Relaxed structures: Zn(0001) on LaScO3(010) (orthorhombic perovskite structure)

The metal film is strained to fit the substrate, and the learned potential PET-MAD placed it. DFT then relaxed the substrate's upper half and the film's two nearest planes, with the rest of the film rigid.

The strained film alone (84 Zn atoms), relaxed in r2SCAN+rVV10:
84
Lattice="5.6646 5.7757 0 -11.3291 11.5515 0 0 0 36.4419" pbc="T T F"
Zn -7.237 13.951 22.53
Zn -0.214 3.17 23.829
Zn -2.742 3.73 23.817
Zn -3.454 6.23 23.815
Zn -6.042 6.789 23.827
Zn -1.561 8.14 23.834
Zn -4.193 8.713 23.826
Zn -6.827 9.314 23.814
Zn 0.341 10.062 23.83
Zn -2.284 10.624 23.84
Zn -4.934 11.172 23.844
Zn 0.626 0.645 23.906
Zn -0.837 5.662 23.87
Zn 3.69 6.981 23.94
Zn 1.08 7.567 23.893
Zn -9.482 9.891 23.875
Zn -7.717 11.803 23.857
Zn -2.927 13.132 23.888
Zn -6.769 16.091 23.923
Zn 2.227 2.621 24.037
Zn 1.85 5.117 23.98
Zn -5.398 13.673 24.041
Zn -7.085 14.726 26.141
Zn -0.363 1.701 26.222
Zn -1.138 4.204 26.207
Zn -3.788 4.751 26.195
Zn 0.797 6.131 26.222
Zn -1.903 6.691 26.197
Zn -4.567 7.253 26.188
Zn -7.2 7.814 26.208
Zn 2.686 7.988 26.221
Zn -0.019 8.621 26.205
Zn -2.686 9.175 26.201
Zn -5.349 9.752 26.197
Zn -8.036 10.295 26.207
Zn -0.779 11.103 26.196
Zn -3.45 11.659 26.192
Zn -6.169 12.235 26.165
Zn -8.935 12.722 26.198
Zn -5.21 16.561 26.191
Zn 1.537 3.699 26.278
Zn -4.18 14.155 26.262
Zn 0.08 3.223 28.459
Zn -2.618 3.773 28.459
Zn 1.968 5.148 28.459
Zn -0.729 5.698 28.459
Zn -3.427 6.248 28.459
Zn -6.124 6.798 28.459
Zn 3.856 7.073 28.459
Zn 1.159 7.623 28.459
Zn -1.539 8.173 28.459
Zn -4.236 8.723 28.459
Zn -6.933 9.273 28.459
Zn -9.631 9.823 28.459
Zn 0.349 10.098 28.459
Zn -2.348 10.649 28.459
Zn -5.045 11.199 28.459
Zn -7.743 11.749 28.459
Zn -10.44 12.299 28.459
Zn -3.157 13.124 28.459
Zn -5.854 13.674 28.459
Zn -8.552 14.224 28.459
Zn -6.664 16.149 28.459
Zn -0.28 1.756 30.829
Zn 1.608 3.681 30.829
Zn -1.089 4.231 30.829
Zn -3.787 4.781 30.829
Zn 3.497 5.606 30.829
Zn 0.799 6.156 30.829
Zn -1.898 6.706 30.829
Zn -4.596 7.256 30.829
Zn -7.293 7.806 30.829
Zn 2.687 8.082 30.829
Zn -0.01 8.632 30.829
Zn -2.708 9.182 30.829
Zn -5.405 9.732 30.829
Zn -8.102 10.282 30.829
Zn -0.819 11.107 30.829
Zn -3.517 11.657 30.829
Zn -6.214 12.207 30.829
Zn -8.912 12.757 30.829
Zn -4.326 14.132 30.829
Zn -7.023 14.682 30.829
Zn -5.135 16.608 30.829

The substrate's slab alone (32 La, 96 O and 32 Sc atoms), relaxed in r2SCAN+rVV10:
160
Lattice="5.6646 5.7757 0 -11.3291 11.5515 0 0 0 36.4419" pbc="T T F"
Sc 2.74 2.979 5.5
Sc -2.924 8.755 5.5
Sc 2.74 8.755 5.5
Sc -2.924 14.53 5.5
O 1.393 1.767 5.837
O -4.271 7.543 5.837
O 1.393 7.543 5.837
O -4.271 13.319 5.837
O -3.883 4.508 5.894
O 1.782 4.508 5.894
O -9.547 10.283 5.894
O -3.883 10.283 5.894
O -2.118 2.675 7.278
O -7.783 8.45 7.278
O -2.118 8.45 7.278
O -7.783 14.226 7.278
La 0.179 3.242 7.424
La -2.969 6.034 7.429
La 2.696 6.034 7.429
La -5.485 9.017 7.424
La 0.179 9.017 7.424
La -8.633 11.81 7.429
La -2.969 11.81 7.429
La -5.485 14.793 7.424
O -0.705 5.476 7.501
O 4.959 5.476 7.501
O -6.37 11.252 7.501
O -0.705 11.252 7.501
O 1.191 1.709 8.992
O -4.006 4.567 9.017
O 1.659 4.567 9.017
O -4.473 7.485 8.992
O 1.191 7.485 8.992
O -9.67 10.343 9.017
O -4.006 10.343 9.017
O -4.473 13.261 8.992
Sc -0.055 5.791 9.402
Sc 5.61 5.791 9.402
Sc -5.719 11.566 9.402
Sc -0.055 11.566 9.402
Sc -2.798 2.889 9.463
Sc -8.463 8.665 9.463
Sc -2.798 8.665 9.463
Sc -8.463 14.441 9.463
O -1.174 4.072 9.923
O -1.674 6.984 9.883
O 3.99 6.984 9.883
O -6.839 9.847 9.923
O -1.174 9.847 9.923
O -7.339 12.759 9.883
O -1.674 12.759 9.883
O -6.839 15.623 9.923
O 2.289 3.058 11.447
O -3.376 8.834 11.447
O 2.289 8.834 11.447
O -3.376 14.61 11.447
La -0.055 2.636 11.471
La -2.785 5.53 11.47
La 2.88 5.53 11.47
O -5.114 5.961 11.461
O 0.55 5.961 11.461
La -5.719 8.411 11.471
La -0.055 8.411 11.471
La -8.449 11.305 11.47
La -2.785 11.305 11.47
O -10.779 11.737 11.461
O -5.114 11.737 11.461
La -5.719 14.187 11.471
O -1.158 4.068 13.063
O -1.675 6.956 13.063
O 3.99 6.956 13.063
O -6.822 9.844 13.063
O -1.158 9.844 13.063
O -7.339 12.732 13.063
O -1.675 12.732 13.063
O -6.822 15.619 13.063
Sc 0 0 13.481
Sc -2.832 2.888 13.481
Sc 2.832 2.888 13.481
Sc -5.665 5.776 13.481
Sc 0 5.776 13.481
Sc -8.497 8.664 13.481
Sc -2.832 8.664 13.481
Sc -5.665 11.552 13.481
O 1.153 1.713 13.89
O -3.986 4.601 13.873
O 1.678 4.601 13.873
O -4.512 7.489 13.89
O 1.153 7.489 13.89
O -9.651 10.376 13.873
O -3.986 10.376 13.873
O -4.512 13.264 13.89
O -2.284 2.701 15.498
La 0.045 3.132 15.486
O -0.543 5.603 15.512
O 5.122 5.603 15.512
La -2.887 6.025 15.483
La 2.777 6.025 15.483
O -7.949 8.477 15.498
O -2.284 8.477 15.498
La -5.62 8.907 15.486
La 0.045 8.907 15.486
O -6.207 11.379 15.512
O -0.543 11.379 15.512
La -8.552 11.801 15.483
La -2.887 11.801 15.483
O -7.949 14.253 15.498
La -5.62 14.683 15.486
O -4.008 4.589 17.029
O 1.657 4.589 17.029
O -9.672 10.365 17.029
O -4.008 10.365 17.029
O 1.157 1.677 17.072
O -4.507 7.453 17.072
O 1.157 7.453 17.072
O -4.507 13.229 17.072
Sc -5.63 5.772 17.495
Sc 0.034 5.772 17.495
Sc -11.295 11.548 17.495
Sc -5.63 11.548 17.495
Sc 2.776 2.871 17.555
Sc -2.889 8.647 17.555
Sc 2.776 8.647 17.555
Sc -2.889 14.423 17.555
O -1.175 4.096 17.941
O -6.84 9.871 17.941
O -1.175 9.871 17.941
O -6.839 15.647 17.941
O -1.641 6.953 17.966
O 4.024 6.953 17.966
O -7.306 12.729 17.966
O -1.641 12.729 17.966
La -0.139 2.628 19.528
O 2.125 3.187 19.455
La -2.653 5.421 19.533
La 3.012 5.421 19.533
La -5.803 8.404 19.528
La -0.139 8.404 19.528
O -3.539 8.962 19.455
O 2.125 8.962 19.455
La -8.317 11.197 19.533
La -2.653 11.197 19.533
La -5.803 14.18 19.528
O -3.54 14.738 19.455
O -4.951 5.987 19.677
O 0.714 5.987 19.677
O -10.615 11.763 19.677
O -4.951 11.763 19.677
O -1.052 4.155 21.062
O -1.438 6.895 21.12
O 4.227 6.895 21.12
O -6.716 9.931 21.062
O -1.052 9.931 21.062
O -7.102 12.671 21.12
O -1.438 12.671 21.12
O -6.716 15.706 21.062
Sc -0.092 5.682 21.456
Sc 5.573 5.682 21.456
Sc -5.756 11.458 21.456
Sc -0.091 11.458 21.456

The strained film alone (84 Zn atoms), relaxed in r2SCAN+rVV10:
84
Lattice="5.6646 5.7757 0 -11.3291 11.5515 0 0 0 36.4419" pbc="T T F"
Zn -0.107 2.862 23.714
Zn -2.805 3.412 23.714
Zn 1.781 4.787 23.714
Zn -0.916 5.337 23.714
Zn -3.614 5.887 23.714
Zn -6.311 6.437 23.714
Zn 3.669 6.712 23.714
Zn 0.972 7.262 23.714
Zn -1.726 7.812 23.714
Zn -4.423 8.362 23.714
Zn -7.12 8.912 23.714
Zn 0.162 9.738 23.714
Zn -2.535 10.288 23.714
Zn -5.232 10.838 23.714
Zn -7.93 11.388 23.714
Zn -10.627 11.938 23.714
Zn -3.344 12.763 23.714
Zn -6.042 13.313 23.714
Zn -8.739 13.863 23.714
Zn -4.153 15.238 23.714
Zn -6.851 15.788 23.714
Zn -0.432 1.391 26.069
Zn 1.456 3.316 26.069
Zn -1.241 3.867 26.069
Zn -3.939 4.417 26.069
Zn 3.344 5.242 26.069
Zn 0.647 5.792 26.069
Zn -2.05 6.342 26.069
Zn -4.748 6.892 26.069
Zn 2.535 7.717 26.069
Zn -0.162 8.267 26.069
Zn -2.86 8.817 26.069
Zn -5.557 9.367 26.069
Zn -8.255 9.917 26.069
Zn -0.971 10.742 26.069
Zn -3.669 11.292 26.069
Zn -6.366 11.843 26.069
Zn -9.064 12.393 26.069
Zn -1.781 13.218 26.069
Zn -4.478 13.768 26.069
Zn -7.176 14.318 26.069
Zn -5.287 16.243 26.069
Zn -0.105 2.851 28.351
Zn -2.802 3.401 28.351
Zn 1.783 4.776 28.351
Zn -0.914 5.327 28.351
Zn -3.611 5.877 28.351
Zn 3.672 6.702 28.351
Zn 0.974 7.252 28.351
Zn -1.723 7.802 28.351
Zn -4.421 8.352 28.351
Zn -7.118 8.902 28.351
Zn 0.165 9.727 28.351
Zn -2.532 10.277 28.351
Zn -5.23 10.827 28.351
Zn -7.927 11.377 28.351
Zn -10.625 11.927 28.351
Zn -0.644 12.203 28.351
Zn -3.342 12.752 28.351
Zn -6.039 13.303 28.351
Zn -8.736 13.853 28.351
Zn -4.151 15.228 28.351
Zn -6.848 15.778 28.351
Zn -0.464 1.384 30.721
Zn 1.424 3.31 30.721
Zn -1.274 3.86 30.721
Zn -3.971 4.41 30.721
Zn 3.312 5.235 30.721
Zn 0.615 5.785 30.721
Zn -2.083 6.335 30.721
Zn -4.78 6.885 30.721
Zn 2.503 7.71 30.721
Zn -0.195 8.26 30.721
Zn -2.892 8.81 30.721
Zn -5.589 9.36 30.721
Zn -8.287 9.91 30.721
Zn -1.004 10.736 30.721
Zn -3.701 11.286 30.721
Zn -6.399 11.836 30.721
Zn -9.096 12.386 30.721
Zn -1.813 13.211 30.721
Zn -4.511 13.761 30.721
Zn -7.208 14.311 30.721
Zn -5.32 16.236 30.721
